Relaxed surfaces of Ho5PdSb2 (Pnma)

Miller indices refer to the conventional cell with roughly a = 12.1 Å, b = 8.9 Å, c = 7.9 Å. A slab's termination, or an adsorbate's site, needn't be the most stable one. Unless it was free, the lattice is the bulk crystal's, which may come from another functional.

A (301) slab (60 Ho, 12 Pd and 24 Sb atoms, net moment 13.2 μB), relaxed in r2SCAN+rVV10:
96
Lattice="8.7872 0 0 0 26.5819 0 0 0 25.8824" pbc="T T F"
Ho 2.197 6.876 7.726
Ho 6.59 19.802 7.737
Ho 6.59 1.373 7.816
Ho 2.197 1.434 7.956
Ho 4.729 4.659 8.087
Ho 8.452 4.659 8.087
Ho 6.59 23.795 8.676
Pd 2.197 3.993 8.929
Sb 0.03 25.971 8.876
Sb 4.364 25.971 8.876
Ho 2.197 23.684 9.032
Sb 4.45 21.592 9.093
Sb 8.73 21.592 9.093
Pd 6.59 17.498 9.22
Ho 4.803 15.191 9.338
Ho 8.377 15.191 9.338
Sb 4.459 7.519 9.602
Sb 8.722 7.519 9.602
Sb 0.032 11.91 9.581
Sb 4.362 11.91 9.581
Pd 2.197 16.284 9.581
Ho 0.354 18.514 9.629
Ho 4.039 18.514 9.629
Pd 6.59 3.203 9.722
Ho 6.59 9.756 10.074
Ho 2.197 9.736 10.239
Ho 0.361 2.638 10.739
Ho 4.032 2.638 10.739
Ho 6.59 0.218 10.924
Ho 2.197 13.527 10.912
Ho 2.197 5.873 11.04
Ho 6.59 5.624 11.115
Ho 2.197 26.319 11.177
Ho 6.59 12.993 11.306
Ho 6.59 20.802 11.285
Ho 2.197 20.962 11.352
Ho 4.83 23.947 11.547
Ho 8.351 23.947 11.547
Ho 6.59 16.929 11.945
Ho 2.197 16.839 12.231
Pd 2.197 23.583 12.24
Sb 0.047 19.076 12.74
Sb 4.347 19.076 12.74
Sb 4.461 14.722 12.756
Sb 8.719 14.722 12.756
Ho 4.778 8.105 12.856
Ho 8.403 8.105 12.856
Pd 6.59 10.372 12.856
Pd 2.197 9.171 13.027
Ho 0.384 11.438 13.027
Ho 4.01 11.438 13.027
Sb 4.44 0.467 13.142
Sb 8.74 0.467 13.142
Sb 0.068 4.821 13.126
Sb 4.326 4.821 13.126
Pd 6.59 22.542 13.642
Ho 6.59 2.704 13.652
Ho 2.197 2.613 13.937
Ho 0.436 22.178 14.336
Ho 3.957 22.178 14.336
Ho 6.59 25.163 14.531
Ho 2.197 6.55 14.577
Ho 2.197 25.323 14.597
Ho 6.59 19.806 14.705
Ho 6.59 13.669 14.843
Ho 2.197 13.919 14.767
Ho 6.59 6.015 14.971
Ho 2.197 19.324 14.958
Ho 4.755 16.904 15.143
Ho 8.426 16.904 15.143
Ho 6.59 9.807 15.643
Ho 2.197 9.787 15.809
Pd 2.197 16.34 16.16
Ho 4.748 1.028 16.253
Ho 8.433 1.028 16.253
Pd 6.59 3.259 16.301
Sb 4.425 7.633 16.301
Sb 8.755 7.633 16.301
Sb 0.066 12.024 16.281
Sb 4.328 12.024 16.281
Ho 0.41 4.352 16.544
Ho 3.984 4.352 16.544
Pd 2.197 2.045 16.663
Sb 0.057 24.532 16.789
Sb 4.337 24.532 16.789
Ho 6.59 22.441 16.85
Pd 6.59 15.55 16.953
Sb 4.423 20.154 17.007
Sb 8.757 20.154 17.007
Ho 2.197 22.329 17.206
Ho 0.335 14.884 17.795
Ho 4.058 14.884 17.795
Ho 6.59 18.109 17.926
Ho 2.197 18.17 18.067
Ho 2.197 26.322 18.145
Ho 6.59 12.666 18.156

A (121) slab (60 Ho, 12 Pd and 24 Sb atoms, net moment 5.5 μB), relaxed in r2SCAN+rVV10:
96
Lattice="14.4088 0 0 5.751 15.8667 0 0 0 26.1463" pbc="T T F"
Ho 17.068 12.074 7.683
Ho 3.706 8.599 7.845
Ho 14.221 4.053 7.865
Ho 1.998 1.241 8.396
Ho 3.363 4.549 8.387
Ho 13.668 12.387 8.389
Ho 7.988 0.233 8.492
Sb 13.086 1.301 8.482
Sb 8.867 8.973 8.604
Sb 5.131 1.919 8.822
Ho 12.056 8.769 8.885
Sb 15.278 9.797 8.855
Pd 15.641 14.061 9.108
Pd 12.605 6.005 9.263
Ho 19.46 14.2 9.252
Ho 9.733 6.144 9.442
Sb 4.904 11.087 9.584
Sb 9.164 3.067 9.718
Ho 15.274 6.739 9.716
Pd 4.293 6.751 9.69
Ho 8.123 11.835 9.836
Ho 10.547 14.799 9.752
Pd 7.731 14.879 9.875
Sb 11.41 11.752 10.239
Ho 6.396 4.632 10.356
Sb 1.359 3.738 10.515
Ho 10.813 0.425 10.577
Ho 6.456 8.462 10.572
Ho 12.304 3.615 10.695
Ho 17.428 9.016 11.046
Ho 16.576 12.316 11.087
Ho 14.545 1.012 11.212
Ho 13.652 14.053 11.326
Ho 7.005 1.454 11.376
Ho 9.924 9.325 11.505
Ho 3.619 1.923 11.67
Ho 13.704 10.129 11.689
Ho 12.322 6.831 11.901
Ho 3.562 5.586 12.076
Sb 8.428 6.624 12.154
Sb 18.646 14.523 12.21
Ho 7.877 14.212 12.479
Pd 8.145 11.339 12.63
Sb 15.286 7.448 12.741
Ho 5.336 11.538 12.706
Pd 5.582 3.593 12.824
Ho 9.359 3.686 12.838
Sb 10.914 15.272 12.797
Sb 9.245 0.594 13.349
Ho 10.801 12.18 13.309
Pd 14.578 12.274 13.322
Ho 14.823 4.328 13.44
Sb 4.874 8.419 13.405
Pd 12.015 4.528 13.517
Ho 12.282 1.655 13.667
Sb 1.514 1.344 13.936
Sb 11.732 9.243 13.992
Ho 16.598 10.281 14.071
Ho 7.837 9.036 14.246
Ho 6.456 5.738 14.457
Ho 16.541 13.944 14.476
Ho 10.236 6.542 14.642
Ho 6.508 1.814 14.82
Ho 13.155 14.413 14.77
Ho 5.615 14.855 14.935
Ho 3.584 3.551 15.059
Ho 2.732 6.85 15.1
Ho 7.856 12.252 15.451
Ho 13.704 7.405 15.574
Sb 18.8 12.129 15.632
Ho 9.347 15.442 15.569
Ho 13.764 11.235 15.791
Sb 8.75 4.115 15.907
Pd 12.429 0.988 16.272
Ho 12.037 4.032 16.31
Ho 9.613 1.068 16.395
Ho 4.886 9.127 16.43
Sb 10.995 12.8 16.429
Pd 15.866 9.116 16.457
Sb 15.256 4.78 16.563
Ho 10.427 9.722 16.704
Ho 0.699 1.666 16.894
Pd 7.555 9.861 16.883
Pd 4.519 1.806 17.038
Sb 4.882 6.069 17.292
Ho 8.104 7.098 17.261
Sb 15.028 13.947 17.324
Sb 11.293 6.893 17.543
Sb 7.074 14.565 17.664
Ho 18.162 14.625 17.75
Ho 12.171 15.633 17.655
Ho 6.491 3.48 17.757
Ho 16.797 11.317 17.759
Ho 16.454 7.268 18.302
Ho 5.939 11.814 18.281
Ho 3.092 3.793 18.463

A (401) slab (80 Ho, 16 Pd and 32 Sb atoms, net moment 8.6 μB), relaxed in r2SCAN+rVV10:
128
Lattice="8.7872 0 0 0 33.8114 0 0 0 26.3848" pbc="T T F"
Ho 6.59 0.872 7.735
Ho 6.59 15.118 8.449
Ho 6.59 8.978 8.475
Sb 4.436 22.481 8.47
Sb 8.744 22.481 8.47
Ho 2.197 9.058 8.632
Pd 6.59 17.819 8.586
Ho 2.197 14.613 8.726
Ho 0.448 17.614 8.854
Ho 3.946 17.614 8.854
Sb 0.03 26.788 8.896
Sb 4.363 26.788 8.896
Ho 6.59 4.769 8.986
Ho 4.829 12.255 9.026
Ho 8.352 12.255 9.026
Ho 6.59 24.561 9.002
Ho 4.806 30.004 8.956
Ho 8.374 30.004 8.956
Pd 6.59 32.294 9.06
Sb 4.453 2.546 9.235
Sb 8.728 2.546 9.235
Ho 2.197 24.534 9.182
Ho 2.197 4.624 9.321
Pd 2.197 31.064 9.335
Sb 0.034 6.918 9.371
Sb 4.359 6.918 9.371
Ho 6.59 20.51 9.437
Ho 2.197 20.811 9.525
Ho 0.351 33.265 9.552
Ho 4.042 33.265 9.552
Pd 2.197 11.574 9.738
Ho 2.197 28.243 10.396
Pd 6.59 10.533 10.606
Ho 6.59 27.653 10.748
Sb 4.455 15.044 10.822
Sb 8.725 15.044 10.822
Ho 6.59 1.569 11.361
Ho 2.197 1.738 11.447
Sb 0.097 19.415 11.427
Sb 4.297 19.415 11.427
Ho 6.59 7.566 11.476
Ho 0.399 10.005 11.47
Ho 3.995 10.005 11.47
Ho 6.59 17.235 11.519
Ho 4.762 22.689 11.621
Ho 8.419 22.689 11.621
Ho 2.197 7.069 11.682
Ho 6.59 31.47 11.736
Ho 2.197 17.05 11.811
Ho 4.829 4.677 11.866
Ho 8.352 4.677 11.866
Pd 6.59 24.96 11.9
Ho 6.59 12.985 12.042
Ho 2.197 13.215 12.021
Pd 2.197 23.73 11.973
Ho 2.197 31.368 12.037
Ho 0.402 25.959 12.253
Ho 3.992 25.959 12.253
Sb 4.456 29.213 12.379
Sb 8.724 29.213 12.379
Pd 2.197 4.256 12.556
Sb 0.044 33.559 12.687
Sb 4.349 33.559 12.687
Ho 2.197 20.915 13.129
Ho 6.59 20.275 13.256
Sb 4.438 7.631 13.698
Sb 8.743 7.631 13.698
Pd 6.59 3.123 13.829
Sb 0.063 11.977 14.006
Sb 4.331 11.977 14.006
Ho 4.795 15.232 14.132
Ho 8.385 15.232 14.132
Ho 6.59 9.822 14.348
Ho 2.197 28.205 14.343
Pd 6.59 17.46 14.411
Ho 6.59 27.975 14.364
Ho 0.435 2.701 14.519
Ho 3.958 2.701 14.519
Pd 2.197 16.231 14.484
Ho 2.197 9.721 14.648
Ho 6.59 24.141 14.574
Ho 6.59 0.31 14.703
Ho 0.369 18.501 14.764
Ho 4.025 18.501 14.764
Ho 6.59 5.641 14.938
Ho 2.197 23.955 14.866
Ho 4.792 31.186 14.915
Ho 8.389 31.186 14.915
Ho 2.197 33.625 14.909
Ho 2.197 5.81 15.024
Sb 4.49 21.775 14.958
Sb 8.69 21.775 14.958
Ho 2.197 13.537 15.637
Sb 0.062 26.146 15.563
Sb 4.332 26.146 15.563
Pd 2.197 30.657 15.779
Ho 6.59 12.947 15.989
Pd 6.59 29.616 16.647
Ho 4.745 7.925 16.833
Ho 8.436 7.925 16.833
Ho 6.59 20.38 16.859
Ho 2.197 20.68 16.947
Sb 4.428 0.461 17.014
Sb 8.753 0.461 17.014
Pd 6.59 10.126 17.049
Ho 6.59 2.755 17.063
Sb 0.06 4.833 17.15
Sb 4.334 4.833 17.15
Ho 6.59 16.656 17.203
Pd 2.197 8.897 17.325
Ho 2.197 2.61 17.398
Ho 0.413 11.187 17.429
Ho 3.981 11.187 17.429
Ho 2.197 16.629 17.383
Ho 0.435 28.936 17.358
Ho 3.959 28.936 17.358
Sb 4.424 14.402 17.489
Sb 8.757 14.402 17.489
Ho 4.841 23.577 17.531
Ho 8.339 23.577 17.531
Ho 6.59 26.578 17.659
Pd 2.197 23.372 17.799
Ho 6.59 32.133 17.753
Sb 0.043 18.709 17.915
Sb 4.351 18.709 17.915
Ho 2.197 26.073 17.936
Ho 2.197 32.212 17.91
Ho 2.197 6.507 18.649

A (201) slab (60 Ho, 12 Pd and 24 Sb atoms, net moment 10.9 μB), relaxed in r2SCAN+rVV10 with the first 32 atoms held:
96
Lattice="8.7872 0 0 0 19.8679 0 0 0 29.099" pbc="T T F"
Ho 6.59 0.249 12.511
Pd 6.59 10.555 12.461
Ho 0.398 11.584 12.494
Ho 3.995 11.584 12.494
Ho 4.792 8.284 12.923
Ho 8.389 8.284 12.923
Ho 2.197 19.619 12.906
Pd 2.197 9.313 12.956
Ho 4.792 17.371 13.569
Ho 8.389 17.371 13.569
Sb 0.064 5.124 13.749
Sb 4.33 5.124 13.749
Ho 6.59 14.127 13.862
Ho 2.197 14.409 13.862
Pd 2.197 17.132 14.57
Sb 4.457 0.865 14.678
Sb 8.724 0.865 14.678
Ho 6.59 3.144 14.662
Ho 2.197 3.07 14.934
Ho 2.197 7.051 14.916
Ho 6.59 6.538 15.292
Ho 6.59 10.519 15.274
Ho 2.197 10.445 15.546
Sb 0.064 12.724 15.53
Sb 4.33 12.724 15.53
Pd 6.59 16.325 15.638
Ho 6.59 19.048 16.346
Ho 2.197 19.33 16.346
Sb 4.457 8.466 16.458
Sb 8.724 8.466 16.458
Ho 0.398 16.086 16.638
Ho 3.995 16.086 16.638
Ho 6.59 6.54 7.788
Pd 6.59 16.786 7.811
Ho 0.355 17.976 7.772
Ho 4.038 17.976 7.772
Ho 2.197 5.93 8.118
Pd 2.197 15.861 8.15
Ho 4.743 14.672 8.277
Ho 8.438 14.672 8.277
Ho 4.856 3.855 8.807
Ho 8.325 3.855 8.807
Sb 0.043 11.466 9.027
Sb 4.351 11.466 9.027
Ho 6.59 0.416 9.07
Ho 2.197 0.842 9.181
Pd 2.197 3.588 9.756
Sb 4.448 7.146 9.843
Sb 8.732 7.146 9.843
Ho 6.59 9.487 9.858
Ho 2.197 9.431 10.099
Ho 2.197 13.267 10.073
Ho 6.59 12.841 10.54
Ho 6.59 16.789 10.499
Ho 2.197 16.745 10.714
Pd 6.59 2.691 10.752
Sb 0.06 19.012 10.773
Sb 4.333 19.012 10.773
Ho 6.59 5.439 11.54
Ho 2.197 5.774 11.537
Sb 4.439 14.771 11.675
Sb 8.742 14.771 11.675
Ho 0.391 2.505 11.842
Ho 4.003 2.505 11.842
Pd 6.59 4.251 17.268
Ho 0.388 5.284 17.298
Ho 4.005 5.284 17.298
Ho 6.59 13.778 17.371
Pd 2.197 2.983 17.74
Ho 2.197 13.441 17.679
Ho 4.78 1.972 17.755
Ho 8.401 1.972 17.755
Ho 4.624 11.094 18.361
Ho 8.557 11.094 18.361
Ho 2.197 7.982 18.597
Sb 0.04 18.693 18.561
Sb 4.354 18.693 18.561
Ho 6.59 7.815 18.716
Ho 6.59 16.655 19.167
Ho 2.197 16.651 19.464
Sb 4.403 14.488 19.574
Sb 8.778 14.488 19.574
Pd 2.197 10.509 19.665
Ho 2.197 0.695 19.869
Ho 6.59 4.282 20.128
Pd 6.59 10.25 20.123
Ho 6.59 0.321 20.189
Ho 2.197 4.241 20.337
Sb 0.057 6.457 20.314
Sb 4.336 6.457 20.314
Ho 6.59 12.803 20.906
Sb 4.455 2.252 21.005
Sb 8.726 2.252 21.005
Ho 2.197 12.754 21.004
Ho 0.15 9.372 21.272
Ho 4.244 9.372 21.272

A (100) slab (20 Ho, 4 Pd and 8 Sb atoms, net moment 2.1 μB), relaxed in r2SCAN+rVV10 with the first 14 atoms held:
32
Lattice="7.8977 0 0 0 8.7872 0 0 0 26.1312" pbc="T T F"
Ho 1.091 6.59 10.895
Ho 1.315 2.197 11.066
Ho 5.264 6.59 11.96
Ho 5.04 2.197 12.132
Sb 7.391 0.064 12.435
Sb 7.391 4.33 12.435
Ho 2.507 4.792 13.696
Ho 2.507 8.389 13.696
Pd 3.305 2.197 14.346
Ho 0.318 2.197 14.532
Ho 7.58 6.59 14.52
Pd 4.593 6.59 14.706
Ho 5.391 0.398 15.356
Ho 5.391 3.995 15.356
Ho 1.453 4.845 7.873
Ho 1.453 8.336 7.873
Ho 4.418 6.59 8.264
Pd 0.667 2.197 8.402
Ho 3.665 2.197 8.384
Pd 7.236 6.59 8.704
Ho 6.472 0.389 9.447
Ho 6.472 4.005 9.447
Sb 3.461 4.484 10.51
Sb 3.461 8.697 10.51
Sb 0.5 4.436 16.674
Sb 0.5 8.745 16.674
Ho 2.823 6.59 16.978
Ho 2.785 2.197 17.139
Ho 6.355 6.59 17.774
Ho 6.566 2.197 17.989
Sb 4.489 0.025 18.418
Sb 4.489 4.369 18.418

A (101) slab (40 Ho, 8 Pd and 16 Sb atoms, net moment 7.8 μB), relaxed in r2SCAN+rVV10 with the first 24 atoms held:
64
Lattice="8.7872 0 0 0 14.4088 0 0 0 28.4791" pbc="T T F"
Pd 2.197 12.447 11.905
Pd 6.59 5.543 12.102
Ho 2.197 9.644 12.143
Ho 6.59 9.378 12.236
Ho 2.197 0.702 12.849
Ho 6.59 0.436 12.942
Pd 2.197 4.536 12.983
Pd 6.59 12.042 13.18
Ho 4.792 3.555 13.293
Ho 8.389 3.555 13.293
Ho 0.398 12.148 14.204
Ho 3.995 12.148 14.204
Sb 0.064 8.609 14.276
Sb 4.33 8.609 14.276
Ho 6.59 6.444 14.768
Ho 2.197 6.465 15.048
Sb 0.064 0.849 15.123
Sb 4.33 0.849 15.123
Ho 2.197 3.055 15.583
Ho 6.59 10.249 15.576
Ho 6.59 2.696 16.108
Ho 2.197 9.911 16.114
Sb 4.457 4.902 16.567
Sb 8.724 4.902 16.567
Sb 0.029 12.832 7.728
Sb 4.365 12.832 7.728
Ho 6.59 10.908 8.415
Ho 2.197 10.962 8.659
Sb 0.059 5.2 8.755
Sb 4.334 5.2 8.755
Ho 6.59 0.079 8.879
Ho 2.197 7.277 8.924
Ho 6.59 7.054 9.331
Ho 2.197 14.303 9.297
Sb 4.431 9.238 9.952
Sb 8.75 9.238 9.952
Ho 6.59 3.649 10.101
Ho 2.197 3.65 10.298
Sb 4.476 1.414 10.772
Sb 8.705 1.414 10.772
Ho 4.777 12.417 10.913
Ho 8.404 12.417 10.913
Ho 0.385 6.531 11.748
Ho 4.009 6.531 11.748
Ho 6.59 13.707 16.705
Ho 2.197 13.753 16.924
Sb 4.433 11.566 17.391
Sb 8.747 11.566 17.391
Ho 4.721 7.971 17.489
Ho 8.46 7.971 17.489
Ho 0.385 2.186 18.418
Ho 4.008 2.186 18.418
Ho 2.197 5.359 18.646
Pd 6.59 1.202 18.795
Pd 2.197 8.148 18.814
Ho 6.59 4.992 18.919
Ho 6.59 10.54 19.406
Pd 2.197 0.207 19.471
Ho 2.197 10.898 19.462
Pd 6.59 7.741 19.561
Ho 4.796 13.582 19.845
Ho 8.385 13.582 19.845
Ho 0.268 7.835 20.778
Ho 4.125 7.835 20.778
